Relaxed structures: R-3 ZnPdF6(01-12) on P21/c TaON(100)

1 cell of ZnPdF6(01-12) on 1 of TaON(100), with [2-1-10] along [010]; the film is strained by +3.4% and −3.2% in the plane and +0.4% along its normal. The learned potential PET-MAD placed the film on the substrate, for up to three pairs of terminations. DFT then relaxed up to 6 Å on each side of the interface, with the rest of the substrate held and the rest of the film rigid, and the same atoms of each slab alone.

The interface (36 F, 16 N, 16 O, 6 Pd, 16 Ta and 6 Zn atoms), relaxed in r2SCAN+rVV10:
96
Lattice="5.0313 0 0 0 5.1739 0 0 0 56" pbc="T T F"
O 1.169 0.209 7.497
O 1.349 2.797 7.497
Ta 2.158 1.401 8.639
Ta 0.357 3.987 8.642
N 3.767 0.172 9.23
N 3.779 2.757 9.232
N 1.295 0.059 9.984
N 1.22 2.645 9.985
Ta 4.754 1.399 10.599
Ta 2.793 3.986 10.597
O 3.395 2.288 11.725
O 4.152 4.875 11.724
O 0.858 1.373 12.377
O 1.659 3.96 12.376
Ta 2.291 2.242 13.481
Ta 0.225 4.829 13.481
N 3.742 0.995 14.212
N 3.805 3.582 14.212
N 1.29 0.886 14.772
N 1.226 3.473 14.772
Ta 4.807 2.226 15.503
Ta 2.74 4.813 15.503
O 4.168 0.496 16.627
O 3.379 3.083 16.627
O 0.864 2.208 17.245
O 1.652 4.795 17.245
Ta 0.225 0.478 18.369
Ta 2.291 3.065 18.369
N 3.742 1.818 19.1
N 3.805 4.405 19.1
N 1.29 1.709 19.66
N 1.226 4.296 19.66
Ta 2.74 0.463 20.391
Ta 4.807 3.049 20.391
O 4.173 1.328 21.506
O 3.378 3.903 21.511
O 1.647 0.434 22.13
O 0.879 3.024 22.143
Ta 0.262 1.311 23.256
Ta 2.266 3.886 23.271
N 3.812 0.064 23.889
N 3.758 2.65 23.961
N 1.291 2.533 24.613
N 1.231 5.14 24.571
Ta 2.837 1.298 25.224
Ta 4.718 3.933 25.28
O 3.551 4.985 26.33
O 3.908 2.366 26.47
F 0.907 4.013 26.954
F 1.972 1.177 28.008
Zn 3.806 2.146 28.473
F 2.89 3.845 28.532
Pd 1.228 4.708 28.741
F 4.604 0.475 29.028
F 0.406 3.09 29.341
F 1.8 0.008 30.478
F 3.007 2.318 30.507
F 0.218 1.678 31.745
F 4.492 4.228 31.73
Zn 1.125 0.005 32.346
Pd 3.66 2.59 32.283
F 2.816 0.96 32.849
F 2.059 3.512 32.855
F 4.414 2.831 34.042
F 0.378 0.222 34.139
F 1.97 2.091 35.331
F 2.731 4.714 35.324
Pd 1.137 0.454 35.891
Zn 3.65 3.041 35.89
F 0.301 3.993 36.448
F 4.574 1.371 36.455
F 1.898 0.69 37.641
F 2.893 3.254 37.738
F 0.215 2.572 38.924
F 4.486 5.123 38.931
Zn 1.134 0.9 39.489
Pd 3.652 3.487 39.49
F 2.816 1.851 40.048
F 2.059 4.404 40.054
F 4.414 3.722 41.241
F 0.378 1.113 41.337
F 2.731 0.431 42.523
F 1.97 2.982 42.53
Pd 1.139 1.344 43.079
Zn 3.64 3.933 43.122
F 4.59 2.267 43.674
F 0.3 4.886 43.657
F 1.95 1.585 44.804
F 2.913 4.157 44.977
F 4.524 0.844 46.26
F 0.198 3.419 46.283
Zn 1.201 1.772 46.599
Pd 3.642 4.388 46.795
F 2.059 0.184 47.333
F 2.735 2.775 47.339
F 4.34 4.599 48.504

The strained slab of R-3 ZnPdF6(01-12) alone (36 F, 6 Pd and 6 Zn atoms), relaxed in r2SCAN+rVV10:
48
Lattice="5.0313 0 0 0 5.1739 0 0 0 35.84" pbc="T T F"
F 0.479 4.536 7.107
F 2.07 1.192 8.279
F 2.757 3.788 8.295
Pd 1.169 4.75 8.821
Zn 3.609 2.187 9.019
F 4.608 0.539 9.322
F 0.289 3.117 9.339
F 1.886 4.988 10.636
F 2.861 2.383 10.814
F 0.212 1.694 11.941
F 4.505 4.244 11.963
Zn 1.167 0.028 12.485
Pd 3.668 2.616 12.536
F 2.839 0.98 13.079
F 2.082 3.532 13.085
F 4.437 2.851 14.271
F 0.4 0.242 14.368
F 1.992 2.11 15.561
F 2.754 4.734 15.554
Pd 1.159 0.474 16.12
Zn 3.673 3.061 16.119
F 4.597 1.391 16.684
F 0.323 4.013 16.678
F 1.921 0.71 17.871
F 2.916 3.274 17.967
F 0.238 2.592 19.153
F 4.508 5.143 19.16
Zn 1.157 0.919 19.718
Pd 3.675 3.507 19.72
F 2.839 1.871 20.277
F 2.082 4.423 20.284
F 4.437 3.742 21.47
F 0.4 1.133 21.567
F 2.754 0.451 22.753
F 1.992 3.002 22.759
Pd 1.162 1.363 23.309
Zn 3.663 3.953 23.351
F 4.613 2.287 23.903
F 0.322 4.906 23.886
F 1.972 1.605 25.033
F 2.936 4.177 25.206
F 4.546 0.864 26.489
F 0.22 3.438 26.512
Zn 1.224 1.792 26.828
Pd 3.664 4.408 27.024
F 2.082 0.204 27.563
F 2.758 2.795 27.568
F 4.362 4.619 28.733
